Relaxed structures: P21/m TaSe3(10-1) on Fm-3m TaN(100)

2 cells of TaSe3(10-1) on 9 of TaN(100), with [010] along [01-3]; the film is strained by +3.9% and −2.8% in the plane and −0.2% along its normal. The learned potential PET-MAD placed the film on the substrate, for up to three pairs of terminations. DFT then relaxed up to 6 Å on each side of the interface, with the rest of the substrate held and the rest of the film rigid, and the same atoms of each slab alone.

The slab of Fm-3m TaN(100) alone (54 N and 54 Ta atoms), relaxed in r2SCAN+rVV10:
108
Lattice="3.1032 6.2063 0 -12.4126 3.1032 0 0 0 25.6" pbc="T T F"
N -9.587 3.003 7.037
N -6.484 3.003 7.037
N -3.381 3.003 7.037
N -0.277 3.003 7.037
N -9.587 6.106 7.037
N -6.484 6.106 7.037
N -3.381 6.106 7.037
N -0.277 6.106 7.037
N 2.826 6.106 7.037
Ta -4.934 1.448 7.398
Ta -1.831 1.448 7.398
Ta -11.14 4.551 7.398
Ta -8.037 4.551 7.398
Ta -4.934 4.551 7.398
Ta -1.831 4.551 7.398
Ta 1.272 4.551 7.398
Ta -8.037 7.654 7.398
Ta -4.934 7.654 7.398
Ta -9.547 3.025 9.323
Ta -6.444 3.025 9.323
Ta -3.341 3.025 9.323
Ta -0.238 3.025 9.323
Ta -9.547 6.128 9.323
Ta -6.444 6.128 9.323
Ta -3.341 6.128 9.323
Ta -0.238 6.128 9.323
Ta 2.865 6.128 9.323
N -4.892 1.476 9.575
N -1.789 1.476 9.575
N -11.098 4.58 9.575
N -7.995 4.58 9.575
N -4.892 4.579 9.575
N -1.789 4.579 9.575
N 1.314 4.579 9.575
N -7.995 7.683 9.575
N -4.892 7.683 9.575
N -9.61 3.011 11.578
N -6.507 3.011 11.578
N -3.404 3.011 11.578
N -0.301 3.011 11.578
N -9.61 6.114 11.578
N -6.507 6.114 11.578
N -3.404 6.114 11.578
N -0.301 6.114 11.578
N 2.802 6.114 11.578
Ta -4.947 1.462 11.789
Ta -1.844 1.462 11.789
Ta -11.154 4.565 11.789
Ta -8.05 4.565 11.789
Ta -4.947 4.565 11.789
Ta -1.844 4.565 11.789
Ta 1.259 4.565 11.789
Ta -8.05 7.668 11.789
Ta -4.947 7.668 11.789
Ta -3.141 3.26 13.749
Ta -9.352 6.376 13.747
Ta -3.141 6.369 13.746
Ta -0.039 0.167 13.75
Ta -9.349 3.256 13.754
Ta -6.253 3.277 13.756
Ta -0.042 3.264 13.759
Ta -6.247 6.366 13.761
Ta -0.046 6.372 13.76
N -4.707 1.714 14.04
N -10.906 4.814 14.04
N -7.812 4.815 14.049
N -4.694 4.81 14.044
N -1.602 4.813 14.044
N 1.504 4.815 14.049
N -7.804 7.913 14.042
N -1.595 1.705 14.054
N -4.699 7.915 14.053
N -0.103 0.113 16.03
N -9.444 3.153 16.032
N -6.311 3.221 16.043
N -3.236 3.156 16.017
N -0.106 3.205 16.049
N -9.44 6.288 16.013
N -6.322 6.282 16.049
N -3.216 6.31 16.018
N -0.133 6.27 16.045
Ta -4.78 1.634 16.247
Ta -10.95 4.738 16.246
Ta -7.912 4.736 16.248
Ta -1.715 4.723 16.243
Ta -4.725 4.75 16.25
Ta -7.908 7.831 16.244
Ta -1.675 1.641 16.255
Ta 1.471 4.757 16.252
Ta -4.755 7.851 16.253
Ta -0.091 0.149 18.182
Ta -9.328 3.236 18.18
Ta -3.142 3.228 18.177
Ta -6.286 3.251 18.183
Ta -0.056 3.251 18.182
Ta -9.368 6.344 18.176
Ta -6.241 6.349 18.181
Ta -0.017 6.345 18.183
Ta -3.18 6.357 18.178
N -4.715 1.684 18.528
N -10.924 4.774 18.537
N -1.611 4.817 18.536
N -7.816 7.907 18.522
N -1.604 1.704 18.602
N -7.812 4.82 18.571
N -4.714 4.766 18.561
N 1.494 4.771 18.593
N -4.712 7.892 18.607

The strained slab of P21/m TaSe3(10-1) alone (48 Se and 16 Ta atoms), relaxed in r2SCAN+rVV10:
64
Lattice="3.1032 6.2063 0 -12.4126 3.1032 0 0 0 28.8" pbc="T T F"
Se -1.393 3.145 6.853
Se 0.158 6.248 6.853
Se 0.819 1.969 7.305
Se 2.37 5.072 7.305
Se -9.31 3.716 8.039
Se -7.759 6.819 8.039
Ta -1.346 1.15 8.558
Ta 0.206 4.254 8.558
Se -3.746 2.497 8.944
Se -2.195 5.6 8.944
Se -6.928 2.385 9.059
Se -5.376 5.489 9.059
Ta -7.771 4.827 9.803
Ta -6.219 7.93 9.803
Se -11.805 3.162 10.16
Se -10.253 6.265 10.16
Se -0.993 2.907 10.488
Se 0.559 6.01 10.488
Ta -3.486 4.348 10.861
Ta -1.934 7.451 10.861
Se -5.878 3.684 11.636
Se -4.327 6.788 11.636
Se -9.07 3.578 11.707
Se -7.518 6.681 11.707
Ta -11.447 4.914 12.078
Ta -9.896 8.017 12.078
Se -3.485 2.342 12.615
Se -1.934 5.445 12.615
Se -1.171 0.966 13.365
Se 0.38 4.069 13.365
Se -11.419 2.955 13.81
Se -9.868 6.058 13.81
Se -7.855 2.8 14.993
Se -6.303 5.903 14.993
Se -5.697 1.687 15.442
Se -4.146 4.79 15.442
Se -1.823 3.4 16.189
Se -0.271 6.503 16.189
Ta -6.28 3.946 16.73
Ta -4.728 7.049 16.73
Se -8.664 5.287 17.109
Se -7.113 8.39 17.109
Se 0.567 2.047 17.176
Se 2.119 5.15 17.176
Ta -1.83 1.393 17.932
Ta -0.278 4.496 17.932
Se -4.327 2.837 18.304
Se -2.775 5.94 18.304
Se -7.48 2.607 18.648
Se -5.928 5.71 18.648
Ta -9.981 4.059 19.014
Ta -8.429 7.162 19.014
Se 0.033 0.299 19.754
Se 1.585 3.402 19.754
Se -1.583 3.259 19.852
Se -0.032 6.362 19.852
Ta -5.538 1.5 20.219
Ta -3.987 4.603 20.219
Se -8.446 5.166 20.761
Se -6.894 8.27 20.761
Se -6.124 3.781 21.519
Se -4.572 6.884 21.519
Se -3.964 2.612 21.958
Se -2.413 5.715 21.958
